Relaxed surfaces of HfNpC2 (R-3m)

Miller indices refer to the conventional cell with roughly a = 3.4 Å, c = 16.9 Å. A slab's termination, or an adsorbate's site, needn't be the most stable one. Unless it was free, the lattice is the bulk crystal's, which may come from another functional.

A (11-29) slab (36 C, 18 Hf and 18 Np atoms, net moment 0.5 μB), relaxed in r2SCAN:
72
Lattice="5.8269 0 0 -1.9423 15.2648 0 0 0 27.4063" pbc="T T F"
C -1.331 11.886 7.956
Hf -0.707 9.812 8.242
Np 1.077 5.681 8.647
C 0.22 7.777 8.577
Np 0.209 13.064 8.583
C 1.015 10.782 9.118
C 2.136 3.384 9.189
Hf 2.975 1.225 9.491
Hf 1.951 8.721 9.504
C 1.801 14.357 9.605
C 2.835 6.587 9.739
Np 3.959 4.421 9.832
Np 2.963 12.044 9.76
C 3.952 9.686 10.056
C 4.714 2.048 10.356
Hf -0.967 7.6 10.541
Hf 3.769 15.237 10.657
C 0.01 5.515 10.816
C -0.977 13.181 10.767
Np 0.931 3.248 11.173
C 1.86 0.993 11.341
Np -0.002 10.908 11.252
C 1.001 8.614 11.505
Hf 1.975 6.483 11.837
Hf 0.921 14.122 11.786
C 1.936 12.034 12.146
C 2.945 4.379 12.157
Np 3.861 2.167 12.518
Np 2.937 9.8 12.457
C 3.909 7.504 12.702
C 2.896 15.117 12.651
Hf 4.855 5.393 13.069
Hf 3.865 13.03 13.068
C 0.011 3.29 13.477
C -0.977 10.967 13.457
Np 0.971 1.036 13.703
Np 0 8.668 13.703
C 0.977 6.37 13.949
C -0.011 14.047 13.929
Hf 1.962 4.307 14.338
Hf 0.972 11.943 14.338
C 1.918 9.833 14.704
C 2.931 2.219 14.755
Np 2.889 7.536 14.949
Np 1.966 15.169 14.889
C 2.882 12.958 15.249
C 3.891 5.302 15.261
Hf 4.906 3.215 15.62
Hf 3.852 10.854 15.569
C -1.001 8.722 15.901
C 0.083 1.079 16.065
Np 0.002 6.428 16.154
Np -0.931 14.089 16.234
C 0.977 4.156 16.64
C -0.01 11.821 16.59
Hf 2.058 2.1 16.75
Hf 0.967 9.736 16.865
C 3.055 0.024 17.051
C 1.875 7.65 17.35
Np 2.864 5.293 17.647
Np 1.868 12.915 17.574
C 2.991 10.75 17.667
C 4.026 2.98 17.802
Hf 4.794 0.847 17.915
Hf 3.876 8.616 17.902
C 3.691 13.952 18.217
C 4.812 6.555 18.288
Np -0.209 4.273 18.824
C -0.22 9.559 18.83
Np -1.077 11.656 18.759
Hf 0.707 7.525 19.165
C 1.331 5.45 19.45

A (11-29) slab (36 C, 18 Hf and 18 Np atoms, net moment 2.7 μB), relaxed in r2SCAN:
72
Lattice="5.8269 0 0 -1.9423 15.2648 0 0 0 26.6577" pbc="T T F"
Hf -1.697 15.072 7.836
C -0.814 13.216 8.192
Np 1.064 3.428 8.316
C 0.235 5.306 8.313
Np 0.087 11.092 8.286
C 1.825 0.95 8.632
C 1.118 8.899 8.844
Hf 1.825 6.566 9.086
Hf 0.957 14.138 9.131
C 2.81 4.454 9.347
C 1.825 12.018 9.347
Np 3.851 2.229 9.461
Np 2.98 9.808 9.464
C 2.944 15.129 9.605
Hf 4.777 5.421 10.118
C 3.706 7.483 10.05
Hf 3.861 13.005 10.187
C -0.972 10.951 10.443
C -0.021 3.28 10.5
Np 0.945 1.067 10.835
Np -0.059 8.678 10.808
C 0.915 6.435 11.078
C 0.006 14.054 11.119
Hf 1.921 4.277 11.463
Hf 0.987 11.891 11.463
C 2.93 2.183 11.757
C 1.962 9.8 11.772
Np 2.885 7.564 12.119
Np 1.963 15.208 12.08
C 2.924 12.927 12.319
C 3.863 5.261 12.364
Hf 4.85 3.191 12.678
Hf 3.871 10.808 12.699
C 0.006 1.085 13.076
C -0.97 8.717 13.085
Np 0 6.444 13.329
Np -0.971 14.076 13.329
C 0.97 4.171 13.573
C -0.006 11.803 13.581
Hf 1.956 2.08 13.958
Hf 0.977 9.697 13.979
C 1.964 7.627 14.294
C 0.961 15.226 14.339
Np 2.941 5.324 14.539
Np 1.922 12.944 14.578
C 3.865 3.088 14.885
C 2.896 10.705 14.9
Hf 4.84 0.997 15.195
Hf 3.906 8.611 15.194
C 3.879 14.098 15.539
C 4.912 6.453 15.58
Np 0.059 4.21 15.85
Np -0.945 11.821 15.822
C 0.972 1.938 16.214
C 0.021 9.608 16.158
Hf 1.049 7.467 16.54
Hf 0.024 15.148 16.47
C 2.121 5.405 16.607
C 0.941 13.024 17.053
Np 2.847 3.08 17.194
Np 1.975 10.659 17.197
C 4.002 0.87 17.31
C 3.017 8.435 17.31
Hf 2.928 14.014 17.526
Hf 4.002 6.322 17.572
C 4.709 3.989 17.814
C 4.002 11.938 18.026
C -0.235 7.582 18.345
Np -1.064 9.46 18.342
Np -0.087 1.796 18.372
C -1.129 14.937 18.466
Hf -0.245 13.081 18.822

A (10-17) slab (24 C, 12 Hf and 12 Np atoms, net moment 6.8 μB), relaxed in r2SCAN:
48
Lattice="3.3641 0 0 0 17.7766 0 0 0 26.5616" pbc="T T F"
Hf 1.682 4.285 7.87
C 0 2.921 8.168
C 1.682 10.988 8.352
Np 0 9.712 8.484
Np 1.682 0.996 8.571
C 1.682 8.231 9.143
C 0 17.191 9.239
Hf 0 6.67 9.631
Hf 1.682 15.649 9.729
C 1.682 5.08 9.844
C 0 14.118 10.116
Np 1.682 12.23 10.294
Np 0 3.321 10.583
C 0 10.484 10.852
C 1.682 1.633 11.02
Hf 1.682 8.914 11.364
Hf 0 0.069 11.466
C 0 7.267 11.758
C 1.682 16.223 11.863
Np 1.682 5.553 12.39
Np 0 14.424 12.362
C 1.682 12.702 12.816
C 0 3.831 12.967
Hf 0 11.116 13.162
Hf 1.682 2.229 13.399
C 1.682 9.514 13.595
C 0 0.643 13.745
Np 0 7.792 14.172
Np 1.682 16.698 14.2
C 0 14.898 14.698
C 1.682 6.078 14.804
Hf 1.682 13.276 15.096
Hf 0 4.431 15.197
C 0 11.712 15.541
C 1.682 2.861 15.71
Np 1.682 10.024 15.978
Np 0 1.115 16.267
C 1.682 17.003 16.446
C 0 8.265 16.718
Hf 0 15.472 16.832
Hf 1.682 6.675 16.931
C 1.682 13.931 17.323
C 0 5.114 17.418
Np 0 12.349 17.99
Np 1.682 3.633 18.078
C 0 2.357 18.21
C 1.682 10.424 18.394
Hf 0 9.059 18.692

A (11-26) slab (32 C, 16 Hf and 16 Np atoms, net moment 3.3 μB), relaxed in r2SCAN:
64
Lattice="5.8269 0 0 -1.9423 13.2825 0 0 0 26.9925" pbc="T T F"
C 4.395 9.614 8.022
C 3.236 6.179 8.086
Np 3.997 4.325 8.441
Np 0.198 10.75 8.385
Hf 3.03 0.845 8.648
Hf -0.973 7.531 8.605
C 4.702 1.995 9.216
C 1.867 12.235 9.2
C -0.011 5.519 9.277
C 0.954 8.678 9.326
Np 2.922 10.021 9.748
Np 0.926 3.391 9.791
Hf 1.935 6.647 9.826
Hf 5.751 0.018 10.005
C 1.892 1.162 10.43
C -0.984 11.292 10.512
C 2.924 4.614 10.615
C 3.907 7.831 10.59
Np 3.858 2.507 11.369
Hf 4.862 5.793 11.371
Np -0.002 9.125 11.378
Hf 0.938 12.404 11.351
C 4.855 0.293 11.988
C 0.025 3.778 12.061
C 0.982 6.924 12.062
C 1.925 10.441 12.053
Hf 1.942 4.944 12.743
Np 2.903 8.27 12.746
Np 0.971 1.634 12.77
Hf 3.864 11.567 12.765
C -0.013 12.738 13.436
C 3.898 6.067 13.475
C -0.984 9.596 13.517
C 2.927 2.925 13.557
Np 3.884 0.747 14.222
Hf 4.877 4.097 14.227
Np 0.01 7.394 14.246
Hf 0.971 10.719 14.25
C 0.988 5.223 14.94
C 1.931 8.74 14.931
C 2.889 11.886 14.931
C 0.001 2.088 15.004
Hf 1.975 3.259 15.642
Np 2.916 6.538 15.614
Hf 3.879 9.87 15.622
Np -0.945 13.157 15.623
C -0.994 7.833 16.403
C -0.011 11.049 16.377
C 3.897 4.371 16.481
C 2.963 1.218 16.562
Hf 4.932 2.362 16.988
Np -0.008 5.642 17.245
Hf 0.979 9.016 17.166
Np 1.987 12.273 17.202
C 1.959 6.986 17.666
C 2.925 10.144 17.715
C 0.153 0.386 17.776
C 1.046 3.429 17.792
Hf 1.825 1.536 18.345
Hf 3.886 8.133 18.387
Np 2.715 4.913 18.608
Np -1.084 11.339 18.551
C -0.322 9.484 18.906
C 4.346 6.049 18.971
